Relaxed surfaces of NbV3O (P4/mmm)

Miller indices refer to the conventional cell with roughly a = 3.0 Å, c = 6.7 Å. A slab's termination, or an adsorbate's site, needn't be the most stable one. Unless it was free, the lattice is the bulk crystal's, which may come from another functional.

A (101) slab (12 Nb, 12 O and 36 V atoms), relaxed in PBEsol with the first 28 atoms held:
60
Lattice="3.0398 0 0 0 14.5997 0 0 0 31.3624" pbc="T T F"
V 1.52 2.345 12.097
V 1.52 9.644 12.097
V 0 0.485 12.917
O 1.52 4.135 12.917
V 0 7.785 12.917
O 1.52 11.435 12.917
V 1.52 5.926 13.738
V 1.52 13.226 13.738
Nb 0 3.502 14.299
Nb 0 10.802 14.299
V 1.52 1.079 14.861
V 1.52 8.378 14.861
O 1.52 2.869 15.681
V 0 6.519 15.681
O 1.52 10.169 15.681
V 0 13.819 15.681
V 1.52 4.66 16.501
V 1.52 11.96 16.501
Nb 0 2.236 17.063
Nb 0 9.536 17.063
V 1.52 7.113 17.625
V 1.52 14.412 17.625
O 1.52 1.603 18.445
V 0 5.253 18.445
O 1.52 8.903 18.445
V 0 12.553 18.445
V 1.52 3.394 19.265
V 1.52 10.694 19.265
O 1.52 6.826 7.588
V 0 2.813 7.668
V 1.52 1.044 8.202
V 1.52 8.574 8.266
Nb 0 6.252 8.807
Nb 0 13.641 8.791
V 1.52 3.558 9.341
V 1.52 10.847 9.337
O 1.52 5.375 10.085
O 1.52 12.654 10.067
V 0 1.708 10.205
V 0 9.074 10.17
V 1.52 7.165 10.971
V 1.52 14.441 10.975
Nb 0 4.793 11.494
Nb 0 12.071 11.507
Nb 0 0.946 19.83
Nb 0 8.277 19.895
V 1.52 5.911 20.396
V 1.52 13.153 20.375
O 1.52 0.313 21.245
V 0 4.007 21.192
V 0 11.312 21.178
O 1.52 7.736 21.333
V 1.52 2.104 21.986
V 1.52 9.581 22.041
Nb 0 6.802 22.574
Nb 0 14.023 22.577
V 1.52 11.956 23.08
V 1.52 4.538 23.151
V 0 2.651 23.698
O 1.52 6.355 23.812

A (101) slab (6 Nb, 6 O and 18 V atoms), relaxed in PBEsol with the first 13 atoms held:
30
Lattice="3.0398 0 0 0 7.2998 0 0 0 30.8007" pbc="T T F"
V 1.52 5.926 11.794
Nb 0 3.502 12.356
V 1.52 1.079 12.917
O 1.52 2.869 13.738
V 0 6.519 13.738
V 1.52 4.66 14.558
Nb 0 2.236 15.12
V 1.52 7.113 15.681
O 1.52 1.603 16.501
V 0 5.253 16.501
V 1.52 3.394 17.322
Nb 0 0.97 17.883
V 1.52 5.847 18.445
V 1.52 3.58 7.664
O 1.52 5.444 8.18
V 0 1.858 8.363
V 1.52 7.195 8.964
Nb 0 4.768 9.535
V 1.52 2.342 10.204
V 0 0.447 10.96
O 1.52 4.135 10.977
V 0 3.987 19.198
O 1.52 0.284 19.312
V 1.52 2.083 20.043
Nb 0 7.009 20.828
V 1.52 4.629 21.105
V 0 2.685 21.868
O 1.52 6.541 22.436
V 1.52 1.112 22.832
Nb 0 5.019 23.051

A (102) slab (12 Nb, 12 O and 36 V atoms), relaxed in PBEsol with the first 22 atoms held:
60
Lattice="3.0398 0 0 0 18.0011 0 0 0 28.2291" pbc="T T F"
O 1.52 3.867 11.873
O 1.52 12.868 11.873
V 1.52 0.361 12.784
V 1.52 9.362 12.784
Nb 0 2.84 12.994
V 0 7.341 12.994
Nb 0 11.841 12.994
V 0 16.341 12.994
V 1.52 5.319 13.203
V 1.52 14.32 13.203
O 1.52 1.814 14.115
O 1.52 10.814 14.115
V 1.52 7.309 15.026
V 1.52 16.309 15.026
Nb 0 0.787 15.235
V 0 5.287 15.235
Nb 0 9.788 15.235
V 0 14.288 15.235
V 1.52 3.266 15.445
V 1.52 12.267 15.445
O 1.52 8.761 16.356
O 1.52 17.761 16.356
O 1.52 16.948 7.57
V 1.52 4.378 8.329
V 1.52 13.236 8.366
Nb 0 7.309 8.643
Nb 0 16.177 8.627
V 1.52 0.511 8.69
V 0 2.559 8.68
V 1.52 9.414 8.672
V 0 11.386 8.659
O 1.52 5.928 9.5
O 1.52 14.876 9.469
V 1.52 2.424 10.567
V 1.52 11.41 10.583
Nb 0 4.909 10.695
Nb 0 13.885 10.668
V 0 0.386 10.75
V 0 9.384 10.794
V 1.52 7.346 10.936
V 1.52 16.316 10.944
V 1.52 5.282 17.293
V 1.52 14.313 17.285
V 0 3.244 17.435
Nb 0 7.719 17.534
V 0 12.242 17.479
V 1.52 1.218 17.646
Nb 0 16.744 17.562
V 1.52 10.204 17.663
O 1.52 6.7 18.729
O 1.52 15.753 18.76
V 0 10.069 19.549
V 1.52 12.117 19.539
V 0 1.242 19.57
V 1.52 3.214 19.557
Nb 0 5.32 19.586
Nb 0 14.452 19.602
V 1.52 8.25 19.9
V 1.52 17.393 19.863
O 1.52 13.681 20.659

A (103) slab (12 Nb, 12 O and 36 V atoms), relaxed in PBEsol with the first 24 atoms held:
60
Lattice="3.0398 0 0 0 22.5577 0 0 0 25.5124" pbc="T T F"
O 1.52 2.676 10.967
V 0 8.316 10.967
O 1.52 13.955 10.967
V 0 19.595 10.967
V 1.52 10.338 11.164
V 1.52 21.617 11.164
Nb 0 1.447 11.862
Nb 0 12.726 11.862
V 1.52 3.835 12.56
V 1.52 15.114 12.56
O 1.52 0.218 12.756
V 0 5.858 12.756
O 1.52 11.497 12.756
V 0 17.137 12.756
V 1.52 7.881 12.952
V 1.52 19.159 12.952
Nb 0 10.268 13.651
Nb 0 21.547 13.651
V 1.52 1.377 14.349
V 1.52 12.656 14.349
V 0 3.4 14.545
O 1.52 9.039 14.545
V 0 14.679 14.545
O 1.52 20.318 14.545
O 1.52 7.48 7.529
V 1.52 3.749 7.602
V 0 1.972 7.687
V 1.52 14.396 7.823
Nb 0 6.552 8.437
Nb 0 17.827 8.645
O 1.52 16.161 8.725
V 1.52 20.01 8.921
O 1.52 5.119 9.031
V 1.52 8.799 8.959
V 0 21.902 9.226
V 0 10.765 9.276
V 1.52 1.466 9.43
V 1.52 12.879 9.371
Nb 0 3.913 10.008
Nb 0 15.211 9.998
V 1.52 6.25 10.748
V 1.52 17.536 10.691
V 1.52 5.48 14.789
V 1.52 16.699 14.771
Nb 0 7.77 15.455
Nb 0 19.053 15.474
V 1.52 21.453 16.121
V 0 0.958 16.237
V 1.52 10.096 16.159
V 0 12.333 16.284
O 1.52 17.805 16.441
V 1.52 2.953 16.558
O 1.52 6.74 16.613
V 1.52 14.236 16.622
Nb 0 5.233 17.033
Nb 0 16.271 17.046
V 1.52 8.504 17.624
V 1.52 19.078 17.903
V 0 20.875 17.854
O 1.52 4.269 17.95

A (111) slab (12 Nb, 12 O and 36 V atoms), relaxed in PBEsol with the first 22 atoms held:
60
Lattice="7.2998 0 0 -2.5317 8.2168 0 0 0 27.0495" pbc="T T F"
V 1.751 0.54 11.48
V 0.485 4.648 11.48
V 2.345 2.972 11.895
V 1.079 7.08 11.895
Nb 4.768 1.469 12.502
O 4.135 3.523 12.502
Nb 3.502 5.578 12.502
O 2.869 7.632 12.502
V 5.926 4.075 13.109
V 4.66 8.183 13.109
V 0.485 2.399 13.525
V -0.781 6.507 13.525
V 2.345 0.722 13.94
V 1.079 4.831 13.94
O 4.135 1.274 14.547
Nb 3.502 3.328 14.547
O 2.869 5.383 14.547
Nb 2.236 7.437 14.547
V 5.926 1.826 15.154
V 4.66 5.934 15.154
V 0.485 0.15 15.57
V -0.781 4.258 15.57
V 3.299 1.002 7.69
V 3.645 3.435 8.118
V 2.377 7.429 8.114
O 5.526 3.951 8.18
O 4.215 8.026 8.174
Nb 6.058 1.85 8.473
Nb 5 6.034 8.576
V 1.14 0.379 9.056
V -0.046 4.45 9.063
V 1.709 2.749 9.512
V 0.414 6.909 9.519
V 2.335 5.226 9.742
V 3.639 1.132 9.869
Nb 4.78 3.744 10.36
Nb 3.512 7.842 10.369
O 5.417 1.693 10.468
O 4.065 5.771 10.466
V -0.088 2.237 11.054
V -1.381 6.32 11.07
V 1.086 2.586 15.979
V -0.208 6.669 15.996
O 2.94 3.135 16.584
O 1.588 7.213 16.581
Nb 3.492 1.064 16.681
Nb 2.225 5.162 16.69
V 3.366 7.774 17.18
V 4.669 3.68 17.308
V 6.591 1.997 17.531
V 5.296 6.157 17.538
V 1.097 0.311 17.993
V -0.249 4.456 17.986
Nb 2.005 2.872 18.474
Nb 0.946 7.056 18.577
O 2.789 0.879 18.875
V 4.628 1.477 18.935
O 1.479 4.955 18.869
V 3.36 5.471 18.931
V 3.706 7.904 19.36
